Relaxed structures from a DFT study of these cases:
- an inhibitor layer of tris(dimethylamino)(methyl)silane (bound by SiMe(NMe2)3 → SiC7H20N3* + ½ H2) on bare Cu(111)
- a full inhibitor layer of tris(dimethylamino)(methyl)silane (bound by SiMe(NMe2)3 → SiC7H20N3* + ½ H2) on bare Cu(111)

They can include metastable forms and reference structures, such as a clean host or a free molecule. Learned potentials proposed many of the starting structures, and made any amorphous part.

A slab (C14Cu108H40N6Si2), relaxed in r2SCAN+rVV10 with the first 54 atoms held:
170
Lattice="13.0813 0 0 -6.5407 11.3288 0 0 0 27.5" pbc="T T F"
Cu 2.907 0 6
Cu 7.267 0 6
Cu 11.628 0 6
Cu 0.727 1.259 6
Cu 5.087 1.259 6
Cu 9.448 1.259 6
Cu -1.454 2.518 6
Cu 2.907 2.518 6
Cu 7.267 2.518 6
Cu 0.727 3.776 6
Cu 5.087 3.776 6
Cu 9.448 3.776 6
Cu -1.454 5.035 6
Cu 2.907 5.035 6
Cu 7.267 5.035 6
Cu -3.634 6.294 6
Cu 0.727 6.294 6
Cu 5.087 6.294 6
Cu -1.454 7.553 6
Cu 2.907 7.553 6
Cu 7.267 7.553 6
Cu -3.634 8.811 6
Cu 0.727 8.811 6
Cu 5.087 8.811 6
Cu -5.814 10.07 6
Cu -1.453 10.07 6
Cu 2.907 10.07 6
Cu 1.454 0 8.055
Cu 5.814 0 8.055
Cu 10.174 0 8.055
Cu -0.727 1.259 8.055
Cu 3.634 1.259 8.055
Cu 7.994 1.259 8.055
Cu 1.454 2.518 8.055
Cu 5.814 2.518 8.055
Cu 10.174 2.518 8.055
Cu -0.727 3.776 8.055
Cu 3.634 3.776 8.055
Cu 7.994 3.776 8.055
Cu -2.907 5.035 8.055
Cu 1.454 5.035 8.055
Cu 5.814 5.035 8.055
Cu -0.727 6.294 8.055
Cu 3.634 6.294 8.055
Cu 7.994 6.294 8.055
Cu -2.907 7.553 8.055
Cu 1.454 7.553 8.055
Cu 5.814 7.553 8.055
Cu -5.087 8.811 8.055
Cu -0.727 8.811 8.055
Cu 3.634 8.811 8.055
Cu -2.907 10.07 8.055
Cu 1.454 10.07 8.055
Cu 5.814 10.07 8.055
Cu 8.726 0 10.112
Cu 2.173 1.249 10.092
Cu 6.534 1.247 10.088
Cu 10.872 1.247 10.132
Cu -0.015 2.501 10.102
Cu 4.353 2.506 10.096
Cu 8.722 2.487 10.116
Cu 2.172 3.766 10.094
Cu 6.535 3.767 10.091
Cu 10.891 3.759 10.096
Cu -0.009 5.024 10.091
Cu 4.352 5.025 10.099
Cu 8.715 5.018 10.094
Cu -2.182 6.297 10.12
Cu 2.168 6.285 10.095
Cu 6.53 6.282 10.096
Cu -0.03 7.539 10.12
Cu 4.354 7.538 10.097
Cu 8.712 7.537 10.095
Cu -2.178 8.779 10.122
Cu 2.17 8.799 10.097
Cu 6.533 8.798 10.097
Cu -4.365 10.053 10.092
Cu -0.003 10.053 10.093
Cu 4.354 10.056 10.089
Cu -2.187 11.311 10.092
Cu 6.53 11.316 10.094
Cu 0.722 1.236 12.127
Cu 5.074 1.246 12.128
Cu 2.895 2.504 12.129
Cu 7.239 2.517 12.105
Cu 0.722 3.76 12.128
Cu 5.072 3.764 12.138
Cu 9.439 3.767 12.125
Cu -1.464 5.003 12.109
Cu 2.898 5.019 12.14
Cu 7.252 5.021 12.134
Cu 0.723 6.272 12.117
Cu 5.076 6.276 12.144
Cu 9.421 6.273 12.123
Cu 2.901 7.529 12.134
Cu 7.251 7.533 12.138
Cu -3.655 8.797 12.124
Cu 0.726 8.798 12.128
Cu 5.082 8.786 12.136
Cu 2.912 10.043 12.118
Cu 7.256 10.048 12.133
Cu -1.463 10.057 12.121
Cu -3.647 11.31 12.116
Cu 0.708 11.311 12.102
Cu 5.086 11.302 12.121
Cu 11.62 2.497 12.152
Cu 9.424 1.238 12.359
Cu -1.473 7.535 12.368
H 0.704 8.88 14.309
H 8.122 0.446 14.439
C 8.933 1.178 14.403
C -1.575 7.271 14.447
H 4.266 10.434 14.421
H -0.971 6.364 14.538
H 4.993 1.017 14.635
H 1.01 1.142 14.591
H 8.555 2.184 14.556
H 0.803 3.535 14.565
H -2.629 7.059 14.614
H -3.989 9.358 14.615
H 3.423 0.242 14.858
H 10.039 4.075 14.955
N -1.098 8.316 15.242
N 9.973 0.846 15.276
C 0.327 8.48 15.283
C 3.752 10.77 15.347
C 4.278 0.655 15.396
H -0.534 4.323 15.411
H 0.844 7.527 15.448
H 2.84 10.168 15.435
H 12.92 0.15 15.461
C 0.374 1.099 15.49
N -0.541 2.224 15.509
C 0.164 3.487 15.462
C -3.859 9.161 15.687
H -4.237 8.154 15.879
H 3.935 1.534 15.96
C 10.063 3.682 15.979
Si 10.941 2.047 16.114
H 0.615 9.183 16.066
H -4.502 9.861 16.228
H 4.397 10.566 16.202
H 6.815 0.523 16.304
H 0.823 3.631 16.334
H 9.031 3.586 16.328
Si -2.1 9.341 16.26
N -1.663 10.999 16.269
H 1.047 1.096 16.363
H -2.533 4.428 16.614
C 6.017 0.2 16.989
H -1.085 6.886 17.279
H 5.726 1.078 17.583
H 9.111 0.57 17.676
N 11.037 1.397 17.706
H -0.117 10.779 17.669
N -1.777 8.779 17.854
H -0.147 2.21 18.071
C -1.426 7.411 18.171
C 9.888 0.841 18.393
C -0.983 1.773 18.617
H -2.277 6.853 18.591
H -2.514 10.532 18.735
H -0.618 7.381 18.913
H 3.626 11.266 18.949
C -2.244 9.513 19.014
H 9.455 1.549 19.115
H 12.472 0.899 19.165
H -1.322 2.506 19.364
H -3.125 9.039 19.472
H -1.463 9.566 19.784
